Relaxed point defects in Mn2FeC6N6 (P-31m)

Each is one defect in a periodic cell, named by the atoms that it adds and removes. Nearby atoms may have rearranged, and its site needn't be the most stable one. Unless it was free, the lattice is the bulk crystal's, which may come from another functional.

One interstitial Mn atom (C36Fe6Mn13N36, net moment 3 μB), relaxed in r2SCAN with the lattice free:
91
Lattice="0.0009 10.3431 0.0004 8.9786 -5.1707 0.0139 5.9659 0.0001 -12.9283" pbc="T T T"
Mn 8.915 -1.652 -12.915
Mn 11.931 3.46 -12.903
N 10.661 -1.901 -11.776
N 13.915 -3.188 -11.729
N 8.153 0.076 -11.726
N 14.244 0.08 -11.688
N 10.791 1.93 -11.7
N 7.8 3.256 -11.725
N 13.77 3.253 -11.688
N 11.237 5.23 -11.684
N 7.777 7.172 -11.674
C 11.388 -1.525 -10.898
C 7.358 0.048 -10.861
C 11.203 1.219 -10.857
C 8.217 3.945 -10.868
C 13.445 0.094 -10.811
C 10.412 5.209 -10.847
C 8.205 6.466 -10.838
C 5.199 9.122 -10.847
C 5.159 1.385 -10.691
Mn 13.202 -2.024 -10.274
Fe 5.944 -0.008 -9.655
Fe 8.951 5.193 -9.694
Fe 11.993 0.069 -9.629
C 6.704 -1.295 -8.552
C 10.483 0.002 -8.551
C 4.504 -0.021 -8.483
C 6.694 1.234 -8.488
C 12.658 1.356 -8.503
C 9.681 3.921 -8.54
C 7.491 5.179 -8.536
C 9.698 6.447 -8.537
C 12.701 -1.163 -8.426
N 10.132 -3.197 -7.699
N 7.127 -2.002 -7.712
N 9.649 -0.001 -7.719
N 7.093 1.966 -7.658
N 10.085 3.217 -7.69
N 6.67 5.163 -7.695
N 4.115 7.213 -7.665
N 3.677 0.023 -7.649
N 4.121 3.256 -7.609
Mn 8.955 -1.72 -6.477
Mn 8.967 1.718 -6.468
Mn 5.961 6.915 -6.459
Mn 2.969 1.721 -6.418
Mn 5.997 3.455 -6.406
Mn 11.945 3.462 -6.425
N 10.792 -1.976 -5.214
N 8.255 -0.003 -5.226
N 4.823 1.985 -5.199
N 10.803 1.974 -5.229
N 7.832 3.191 -5.204
N 5.271 5.185 -5.214
N 11.25 5.171 -5.185
N 7.815 7.151 -5.227
N 4.828 8.375 -5.191
C 5.247 -1.254 -4.36
C 7.443 0.006 -4.377
C 5.249 1.276 -4.365
C 2.233 3.903 -4.389
C 8.231 3.909 -4.364
C 4.436 5.176 -4.388
C 10.416 5.175 -4.359
C 2.236 6.431 -4.406
C 8.223 6.443 -4.384
Fe 5.985 0.017 -3.215
Fe 2.966 5.175 -3.248
Fe 8.953 5.184 -3.22
C 9.702 -3.886 -2.094
C 6.703 -1.24 -2.055
C 4.511 0.03 -2.077
C 6.713 1.286 -2.063
C 3.708 3.932 -2.072
C 9.684 3.931 -2.059
C 1.506 5.194 -2.097
C 7.488 5.192 -2.07
C 3.696 6.46 -2.118
N 3.673 0.043 -1.255
N 1.168 2.004 -1.293
N 0.683 5.21 -1.259
N 4.113 7.189 -1.299
N 7.104 -1.948 -1.206
N 7.119 1.997 -1.221
N 4.13 3.245 -1.218
N 6.661 5.192 -1.236
N 1.123 8.398 -1.231
Mn 9.012 -1.726 -0.082
Mn 5.918 6.918 -0.059
Mn 2.985 1.744 -0.001
Mn 8.968 1.778 0.012
